Relaxed crystal structures

SnSiI8 (P213), relaxed in r2SCAN+rVV10:
{"group": "P2_13", "cell": {"a": 12.02}, "sites": [["Sn", "4a", 0.1259, 0.1259, 0.1259], ["Si", "4a", 0.8694, 0.8694, 0.8694], ["I", "4a", 0.2546, 0.2546, 0.2546], ["I", "12b", 1.0019, 0.9943, 0.257], ["I", "4a", 0.7522, 0.7522, 0.7522], ["I", "12b", 0.9821, 0.9918, 0.7521]]}

Mg2SnI6 (P-31m), relaxed in r2SCAN+rVV10:
{"group": "P-31m", "cell": {"a": 7.424, "c": 6.943}, "sites": [["Sn", "1a", 0, 0, 0], ["Mg", "2c", "1/3", "2/3", 0], ["I", "6k", 0.3563, 0, 0.2464]]}

SnV2I6 (P-31m), relaxed in r2SCAN+rVV10:
{"group": "P-31m", "cell": {"a": 7.314, "c": 6.871}, "sites": [["Sn", "1a", 0, 0, 0], ["V", "2c", "1/3", "2/3", 0], ["I", "6k", 0.3621, 0, 0.2428]]}

SnV2I6 (R3m), relaxed in r2SCAN+rVV10:
{"group": "R3m", "cell": {"a": 12.62, "c": 20.534}, "sites": [["Sn", "9b", 0.1094, 0.8906, 0], ["V", "9b", 0.4446, 0.5554, -0.0012], ["V", "9b", 0.7754, 0.2246, 0.0018], ["I", "3a", 0, 0, 0.8978], ["I", "3a", 0, 0, 0.2553], ["I", "3a", 0, 0, 0.592], ["I", "18c", 0.3506, 0.011, 0.9198], ["I", "9b", 0.8762, 0.1238, 0.0909], ["I", "9b", 0.2299, 0.7701, 0.0789], ["I", "9b", 0.5543, 0.4457, 0.0765]]}

Ni2SnI6 (R3m), relaxed in r2SCAN+rVV10:
{"group": "R3m", "cell": {"a": 12.25, "c": 20.549}, "sites": [["Sn", "9b", 0.1061, 0.8939, 0], ["Ni", "9b", 0.445, 0.555, -0.0021], ["Ni", "9b", 0.7742, 0.2258, 0.0026], ["I", "3a", 0, 0, 0.8882], ["I", "3a", 0, 0, 0.2569], ["I", "3a", 0, 0, 0.5956], ["I", "18c", 0.3523, 0.0125, 0.9219], ["I", "9b", 0.8716, 0.1284, 0.0934], ["I", "9b", 0.23, 0.77, 0.0752], ["I", "9b", 0.5541, 0.4459, 0.073]]}

Mg2SnI6 (R3m), relaxed in r2SCAN+rVV10:
{"group": "R3m", "cell": {"a": 12.816, "c": 20.801}, "sites": [["Sn", "9b", 0.1105, 0.8895, 0], ["Mg", "9b", 0.4446, 0.5554, -0.001], ["Mg", "9b", 0.7757, 0.2243, 0.0028], ["I", "3a", 0, 0, 0.9032], ["I", "3a", 0, 0, 0.2527], ["I", "3a", 0, 0, 0.5903], ["I", "18c", 0.3475, 0.0091, 0.9186], ["I", "9b", 0.8789, 0.1211, 0.0892], ["I", "9b", 0.2287, 0.7713, 0.0809], ["I", "9b", 0.5544, 0.4456, 0.0802]]}

SnV2I6 (P-3m1), relaxed in r2SCAN+rVV10:
{"group": "P-3m1", "cell": {"a": 4.176, "c": 20.624}, "sites": [["Sn", "1a", 0, 0, 0], ["V", "2c", 0, 0, 0.3404], ["I", "2d", "1/3", "2/3", 0.0979], ["I", "2d", "1/3", "2/3", 0.7352], ["I", "2d", "1/3", "2/3", 0.4159]]}
